Relaxed structures: BaCoS2O8

One point defect at a time was put into BaCoS2O8: O vacancy (site 3 of 3); Co interstitial; He interstitial. The perfect cell has 36 atoms. Its lattice was held, and the atoms relaxed.

BaCoS2O8 (C2/m), spin-polarized, relaxed in r2SCAN:
{"group": "C2/m", "cell": {"a": 8.176, "b": 5.235, "c": 7.818, "beta": 96.08}, "sites": [["Ba", "2a", 0, 0, 0], ["Co", "2c", 0, 0, 0.5], ["O", "4i", 0.1858, 0.5, 0.1178], ["O", "4i", 0.2436, 0, 0.5672], ["O", "8j", 0.0215, 0.2682, 0.3011], ["S", "4i", 0.1254, 0.5, 0.291]]}

BaCoS2O8 (C2/m), spin-polarized, relaxed in PBEsol:
{"group": "C2/m", "cell": {"a": 8.254, "b": 5.205, "c": 7.698, "beta": 94.26}, "sites": [["Ba", "2a", 0, 0, 0], ["Co", "2c", 0, 0, 0.5], ["O", "4i", 0.1855, 0.5, 0.1111], ["O", "4i", 0.242, 0, 0.5708], ["O", "8j", 0.0226, 0.2659, 0.3038], ["S", "4i", 0.1277, 0.5, 0.2908]]}

A neutral O vacancy (site 3 of 3) in BaCoS2O8 (C2/m), 36-atom cell, spin-polarized, relaxed in r2SCAN:
35
Lattice="-0.6816 0 7.7884 8.1745 0 -0.1546 4.0873 7.8526 -0.0773" pbc="T T T"
Ba 4.067 2.546 -0.067
Ba 8.209 5.296 -0.134
O 5.563 5.325 0.774
O 9.506 7.682 0.76
O 1.425 2.734 0.87
S 9.016 2.678 2.081
S 4.963 5.278 2.136
O 8.155 1.473 2.16
O 8.157 3.907 2.22
O 4.17 4.03 2.243
S 8.9 7.704 2.178
O 4.03 1.184 2.275
O 4.057 6.452 2.258
O 5.967 5.34 3.194
O 5.9 0.026 3.265
O 1.828 2.67 3.301
Co 7.809 0.013 3.718
Co 3.789 2.558 3.778
Co 7.833 5.148 3.813
O 9.766 5.256 4.226
O 5.722 2.695 4.33
O 1.594 0.041 4.352
O 7.51 1.389 5.3
O 3.4 3.979 5.343
O 3.47 6.41 5.344
O 7.462 6.601 5.273
O 3.473 1.167 5.354
S 6.671 2.609 5.43
O 7.558 3.812 5.394
S 6.646 7.85 5.364
S 2.588 5.219 5.451
O 10.156 5.241 6.658
O 1.941 0.015 6.795
O 6.039 2.569 6.775
Ba 11.466 7.826 7.551

A neutral O vacancy (site 3 of 3) in BaCoS2O8 (C2/m), 36-atom cell, spin-polarized, relaxed in PBEsol:
35
Lattice="-0.5576 0 7.6776 8.254 0 -0.0153 4.127 7.8076 -0.0076" pbc="T T T"
Ba 4.092 2.546 -0.002
Ba 8.296 5.228 0.006
O 1.485 2.756 0.827
O 5.666 5.264 0.797
O 9.609 7.521 0.919
S 9.183 2.673 2.196
S 5.094 5.242 2.177
O 4.18 1.188 2.335
O 8.319 1.455 2.261
O 4.279 3.993 2.298
O 4.189 6.43 2.293
O 8.314 3.905 2.358
S 9.064 7.631 2.362
O 6.115 5.304 3.227
O 6.073 0.03 3.331
O 1.942 2.65 3.257
Co 7.965 0.022 3.791
Co 3.904 2.555 3.781
Co 7.979 5.17 3.89
O 1.658 0.045 4.315
O 5.82 2.676 4.402
O 9.905 5.24 4.354
O 3.556 1.181 5.317
O 7.65 1.368 5.347
O 3.49 3.944 5.304
O 3.566 6.388 5.314
O 7.564 6.557 5.34
S 2.621 0.014 5.417
O 7.686 3.803 5.439
S 2.673 5.193 5.424
S 6.797 2.591 5.482
O 2.008 0.059 6.777
O 10.352 5.211 6.792
O 6.189 2.538 6.85
Ba 11.674 7.77 7.644

A neutral Co interstitial in BaCoS2O8 (C2/m), 36-atom cell, spin-polarized, relaxed in r2SCAN:
37
Lattice="-0.6816 0 7.7884 8.1745 0 -0.1546 4.0873 7.8526 -0.0773" pbc="T T T"
O 5.354 0 0.724
O 5.618 4.951 0.815
O 1.531 2.901 0.892
O 8.455 1.297 2.009
S 4.826 0 2.107
S 9.05 2.69 2.056
S 4.963 5.162 2.134
O 4.368 6.555 2.086
O 7.97 3.683 2.193
O 7.985 6.669 2.176
O 3.897 1.184 2.253
O 3.883 4.169 2.27
Co 2.014 0 2.431
O 5.86 0 3.106
O 5.857 5.113 3.274
O 1.77 2.74 3.352
Co -0.31 0 3.815
Co 3.727 2.661 3.847
Co 7.814 5.191 3.77
O 9.78 5.278 4.202
O 5.693 2.575 4.279
O 1.665 0 4.451
O 7.582 1.411 5.199
S 6.678 2.583 5.342
O 7.498 3.823 5.304
O 3.494 6.441 5.277
O 3.411 4.03 5.382
S 2.591 5.269 5.419
O 7.561 6.644 5.398
O 3.474 1.209 5.475
S 2.626 0 5.573
O 10.168 5.341 6.637
O 6.081 2.511 6.714
O 1.921 0 6.88
Ba 7.273 0 7.435
Ba 7.505 5.141 7.626
Ba 3.417 2.712 7.703

A neutral Co interstitial in BaCoS2O8 (C2/m), 36-atom cell, spin-polarized, relaxed in PBEsol:
37
Lattice="-0.5576 0 7.6776 8.254 0 -0.0153 4.127 7.8076 -0.0076" pbc="T T T"
Ba 4.181 2.71 -0.001
Ba 8.308 5.098 -0.008
O 5.368 0 0.718
O 1.651 2.989 0.896
O 5.778 4.819 0.888
S 4.92 0 2.139
O 8.704 1.273 2.078
O 4.577 6.534 2.085
S 9.244 2.707 2.19
S 5.117 5.101 2.198
O 3.983 1.188 2.328
O 8.104 3.642 2.338
O 3.977 4.165 2.346
O 8.11 6.619 2.32
Co 2.096 0 2.451
O 6.027 0 3.072
O 1.864 2.751 3.368
O 5.991 5.056 3.361
Co -0.204 0 3.693
Co 3.806 2.639 3.882
Co 7.933 5.169 3.875
O 5.764 2.545 4.343
O 9.891 5.263 4.336
O 1.737 0 4.421
O 7.709 1.378 5.19
O 3.582 6.43 5.197
S 6.787 2.541 5.378
O 7.595 3.802 5.366
O 3.468 4.006 5.373
S 2.66 5.266 5.386
O 3.542 1.215 5.481
O 7.669 6.592 5.474
S 2.688 0 5.57
O 6.232 2.422 6.776
O 10.359 5.386 6.768
O 1.955 0 6.867
Ba 7.444 0 7.441

A neutral He interstitial in BaCoS2O8 (C2/m), 36-atom cell, spin-polarized, relaxed in r2SCAN:
37
Lattice="-0.6816 0 7.7884 8.1745 0 -0.1546 4.0873 7.8526 -0.0773" pbc="T T T"
Ba 4.078 2.62 -0.069
Ba 8.165 5.233 -0.147
O 5.537 0 0.828
O 5.503 5.212 0.799
O 1.416 2.641 0.876
He 2.048 0 1.645
S 8.982 2.624 2.082
S 4.943 0 2.194
O 8.124 1.411 2.17
O 8.122 3.834 2.192
S 4.894 5.228 2.159
O 4.036 6.441 2.248
O 8.181 6.635 2.216
O 4.094 1.218 2.293
O 4.035 4.019 2.269
O 5.875 5.244 3.237
O 5.919 0 3.273
O 1.788 2.609 3.314
Co 7.825 5.235 3.745
Co 3.737 2.618 3.823
Co -0.315 0 3.884
O 9.778 5.233 4.223
O 5.691 2.619 4.3
O 1.624 0 4.373
O 7.538 1.416 5.278
O 7.514 3.842 5.289
O 7.532 6.641 5.302
O 3.444 1.212 5.379
S 6.667 2.618 5.38
O 3.427 4.011 5.366
O 3.451 6.437 5.356
S 2.586 0 5.47
S 2.58 5.235 5.457
O 6.058 2.607 6.739
O 10.145 5.246 6.662
O 1.961 0 6.82
Ba 7.436 0 7.603

A neutral He interstitial in BaCoS2O8 (C2/m), 36-atom cell, spin-polarized, relaxed in PBEsol:
37
Lattice="-0.5576 0 7.6776 8.254 0 -0.0153 4.127 7.8076 -0.0076" pbc="T T T"
Ba 4.121 2.616 -0.004
Ba 8.248 5.192 -0.011
O 1.458 2.639 0.833
O 5.585 5.168 0.825
O 5.642 0 0.867
He 2.134 0 1.648
S 5.063 0 2.245
S 9.138 2.612 2.201
S 5.011 5.196 2.208
O 4.202 1.223 2.345
O 8.265 1.398 2.292
O 8.268 3.832 2.323
O 4.141 3.976 2.33
O 4.138 6.41 2.299
O 8.329 6.585 2.337
O 6.052 0 3.325
O 1.891 2.594 3.27
O 6.018 5.213 3.262
Co -0.27 0 3.833
Co 3.843 2.61 3.836
Co 7.97 5.197 3.829
O 1.668 0 4.337
O 5.797 2.609 4.381
O 9.924 5.199 4.373
O 3.522 1.219 5.327
O 7.665 1.388 5.341
O 7.669 3.825 5.336
O 3.542 3.982 5.344
O 3.538 6.42 5.349
O 7.649 6.588 5.319
S 2.652 0 5.422
S 6.796 2.605 5.441
S 2.669 5.202 5.448
O 2.059 0 6.792
O 6.216 2.613 6.821
O 10.343 5.195 6.814
Ba 7.664 0 7.648
